Relaxed structures: YCuSTe

Films of YCuSTe with (010) faces were cut to different thicknesses. Each has the bulk's composition, and bare surfaces. Indices refer to the conventional cell of the ordered crystal (P21/c). The in-plane lattice was held at the bulk's, and all atoms relaxed.

The (010) surface of YCuSTe (P21/c), 3.7 Å film, relaxed in HSE06:
8
Lattice="7.4015 -0.0099 0 -0.3616 6.3159 0 0 0 16.3737" pbc="T T F"
Te 5.74 3.05 6.407
Y 5.863 6.229 6.829
S 1.012 6.162 7.018
Cu 0.459 4.033 7.605
Cu 6.581 2.273 8.769
S 6.027 0.144 9.356
Y 1.177 0.077 9.544
Te 1.3 3.256 9.967

The (010) surface of YCuSTe (P21/c), 3.7 Å film, relaxed in PBEsol:
8
Lattice="7.2671 -0.0004 0 -0.3471 6.2027 0 0 0 16.3737" pbc="T T F"
Te 5.529 3.002 6.508
Y 5.677 6.123 6.891
S 0.968 6.04 6.952
Cu 0.374 4.001 7.624
Cu 6.546 2.201 8.75
S 5.952 0.163 9.421
Y 1.243 0.079 9.483
Te 1.391 3.2 9.866

The (010) surface of YCuSTe (P21/c), 3.7 Å film, relaxed in r2SCAN:
8
Lattice="7.4342 0.0285 0 -0.3304 6.3023 0 0 0 16.3737" pbc="T T F"
Te 5.724 3.089 6.461
Y 5.88 6.257 6.858
S 1.015 6.105 6.975
Cu 0.409 4.042 7.627
Cu 6.695 2.289 8.746
S 6.088 0.225 9.399
Y 1.223 0.073 9.515
Te 1.38 3.242 9.912

The (010) surface of YCuSTe (P21/c), 7.4 Å film, relaxed in HSE06:
16
Lattice="7.4015 -0.0099 0 -0.3616 6.3159 0 0 0 20.0559" pbc="T T F"
S 7.05 5.812 6.549
Te 5.421 2.436 7.134
Cu 0.175 3.727 7.215
Y 1.531 0.843 8.107
Y 5.23 5.361 8.423
Te 2.245 3.969 8.636
Cu 6.591 2.563 9.375
S 3.617 0.507 9.948
S 7.317 0.502 10.107
Cu 2.89 2.568 10.681
Te 5.945 3.964 11.419
Y 1.529 5.366 11.633
Y 5.232 0.838 11.949
Cu 3.876 3.722 12.84
Te 1.721 2.441 12.922
S 3.349 5.817 13.507

The (010) surface of YCuSTe (P21/c), 7.4 Å film, relaxed in PBEsol:
16
Lattice="7.2671 -0.0004 0 -0.3471 6.2027 0 0 0 20.0559" pbc="T T F"
S 6.94 5.682 6.544
Te 5.286 2.346 7.162
Cu 0.142 3.652 7.3
Y 1.537 0.839 8.108
Y 5.134 5.307 8.441
Te 2.205 3.918 8.672
Cu 6.514 2.539 9.362
S 3.556 0.526 9.961
S 7.19 0.526 10.095
Cu 2.88 2.539 10.694
Te 5.838 3.917 11.384
Y 1.501 5.308 11.615
Y 5.17 0.839 11.948
Cu 3.776 3.652 12.756
Te 1.652 2.346 12.894
S 3.306 5.683 13.512

The (010) surface of YCuSTe (P21/c), 7.4 Å film, relaxed in r2SCAN:
16
Lattice="7.4342 0.0285 0 -0.3304 6.3023 0 0 0 20.0559" pbc="T T F"
S 7.129 5.784 6.561
Te 5.498 2.449 7.121
Cu 0.193 3.707 7.336
Y 1.501 0.885 8.109
Y 5.282 5.392 8.432
Te 2.307 3.973 8.633
Cu 6.611 2.596 9.376
S 3.612 0.55 9.933
S 7.329 0.564 10.123
Cu 2.894 2.582 10.68
Te 6.024 3.987 11.423
Y 1.565 5.378 11.624
Y 5.218 0.899 11.947
Cu 3.91 3.722 12.72
Te 1.781 2.435 12.935
S 3.412 5.77 13.495

The (010) surface of YCuSTe (P21/c), 11.0 Å film, relaxed in HSE06:
24
Lattice="7.4015 -0.0099 0 -0.3616 6.3159 0 0 0 23.7382" pbc="T T F"
S -0.299 5.845 6.604
Te 5.184 2.418 6.991
Cu 0.003 3.669 7.183
Y 1.698 0.795 8.164
Y 5.162 5.411 8.358
Te 2.067 3.974 8.68
Cu 6.422 2.397 9.204
S 7.305 0.456 10.029
S 3.661 0.493 10.141
Cu 3.27 2.726 10.616
Te 5.562 3.883 11.134
Y 1.453 5.377 11.611
Y 5.587 0.929 12.127
Te 1.478 2.423 12.604
Cu 3.769 3.58 13.122
S 3.379 5.813 13.597
S -0.265 5.85 13.71
Cu 0.618 3.909 14.534
Te 4.973 2.332 15.058
Y 1.878 0.895 15.38
Y 5.342 5.511 15.574
Cu 7.037 2.637 16.555
Te 1.856 3.888 16.747
S 7.339 0.461 17.135

The (010) surface of YCuSTe (P21/c), 11.0 Å film, relaxed in PBEsol:
24
Lattice="7.2671 -0.0004 0 -0.3471 6.2027 0 0 0 23.7382" pbc="T T F"
S -0.26 5.711 6.621
Te 5.072 2.324 7.053
Cu -0.019 3.604 7.29
Y 1.702 0.834 8.185
Y 5.07 5.383 8.382
Te 2.044 3.93 8.718
Cu 6.344 2.386 9.24
S 7.187 0.483 10.033
S 3.591 0.528 10.167
Cu 3.2 2.709 10.664
Te 5.482 3.871 11.128
Y 1.424 5.277 11.618
Y 5.496 0.925 12.12
Te 1.438 2.332 12.61
Cu 3.72 3.493 13.074
S 3.329 5.674 13.572
S -0.267 5.72 13.705
Cu 0.576 3.817 14.498
Te 4.876 2.272 15.02
Y 1.85 0.819 15.356
Y 5.218 5.368 15.553
Cu 6.939 2.599 16.448
Te 1.848 3.878 16.685
S 7.18 0.491 17.117

The (010) surface of YCuSTe (P21/c), 11.0 Å film, relaxed in r2SCAN:
24
Lattice="7.4342 0.0285 0 -0.3304 6.3023 0 0 0 23.7382" pbc="T T F"
S -0.249 5.76 6.608
Te 5.328 2.448 6.967
Cu 0.08 3.64 7.322
Y 1.646 0.838 8.162
Y 5.217 5.429 8.352
Te 2.181 3.988 8.671
Cu 6.46 2.401 9.214
S 7.327 0.488 10.045
S 3.667 0.556 10.125
Cu 3.294 2.761 10.662
Te 5.598 3.888 11.125
Y 1.529 5.392 11.613
Y 5.575 0.938 12.125
Te 1.505 2.443 12.613
Cu 3.81 3.57 13.077
S 3.437 5.774 13.614
S -0.223 5.843 13.693
Cu 0.644 3.93 14.524
Te 4.923 2.343 15.068
Y 1.887 0.902 15.386
Y 5.458 5.493 15.577
Cu 7.024 2.691 16.416
Te 1.776 3.882 16.771
S 7.353 0.571 17.13
